Relaxed structures: Cmce P(010) on F-43m GaN(110)

1 cell of P(010) on 1 of GaN(110), with [100] along [1-10]; the film is strained by +0.3% and −3.3% in the plane and +1.0% along its normal. The learned potential PET-MAD placed the film on the substrate, for up to three pairs of terminations. DFT then relaxed up to 6 Å on each side of the interface, with the rest of the substrate held and the rest of the film rigid, and the same atoms of each slab alone.

The interface (Ga12N12P20), relaxed in r2SCAN+rVV10:
44
Lattice="3.1795 0 0 0 4.4965 0 0 0 57.6" pbc="T T F"
N 0.003 3.362 6.939
Ga 1.592 2.466 7.167
Ga 0.002 0.015 8.497
N 1.591 1.116 8.537
Ga 1.591 2.258 10.149
N 0.001 3.382 10.122
Ga 0 0 11.715
N 1.59 1.124 11.715
Ga 1.59 2.248 13.304
N 0 3.372 13.304
Ga 0 0 14.894
N 1.59 1.124 14.894
Ga 1.59 2.248 16.484
N 0 3.372 16.484
Ga 0 0 18.074
N 1.59 1.124 18.074
Ga 1.589 2.251 19.657
N 3.179 3.371 19.652
Ga 3.179 0.007 21.231
N 1.589 1.125 21.243
Ga 1.589 2.253 22.83
N 3.178 3.367 22.797
N 1.589 1.11 24.409
Ga 3.178 4.41 24.428
P 1.588 1.737 26.111
P 3.178 3.199 26.401
P 1.586 1.396 29.126
P 3.176 0.082 29.629
P 3.164 2.353 32.737
P 1.574 3.837 32.745
P 1.574 0.105 34.869
P 3.164 1.589 34.86
P 1.574 2.353 38.119
P 3.164 3.837 38.128
P 1.575 1.589 40.242
P 3.164 0.105 40.252
P 3.164 2.353 43.502
P 1.574 3.837 43.511
P 1.574 0.105 45.634
P 3.164 1.589 45.625
P 1.566 2.393 48.862
P 3.158 3.874 48.868
P 3.157 0.149 50.971
P 1.566 1.623 50.963

The strained slab of Cmce P(010) alone (P20), relaxed in r2SCAN+rVV10:
20
Lattice="3.1795 0 0 0 4.4965 0 0 0 38.4" pbc="T T F"
P 1.57 2.453 7.391
P 3.159 3.936 7.394
P 3.16 0.201 9.525
P 1.57 1.691 9.521
P 3.166 2.403 12.758
P 1.576 3.888 12.767
P 1.576 0.155 14.89
P 3.167 1.639 14.881
P 1.576 2.403 18.14
P 3.166 3.888 18.149
P 3.166 0.155 20.273
P 1.577 1.639 20.264
P 3.166 2.403 23.523
P 1.576 3.888 23.532
P 3.167 1.639 25.646
P 1.576 0.155 25.655
P 1.568 2.444 28.884
P 3.16 3.924 28.889
P 3.159 0.199 30.992
P 1.568 1.673 30.985
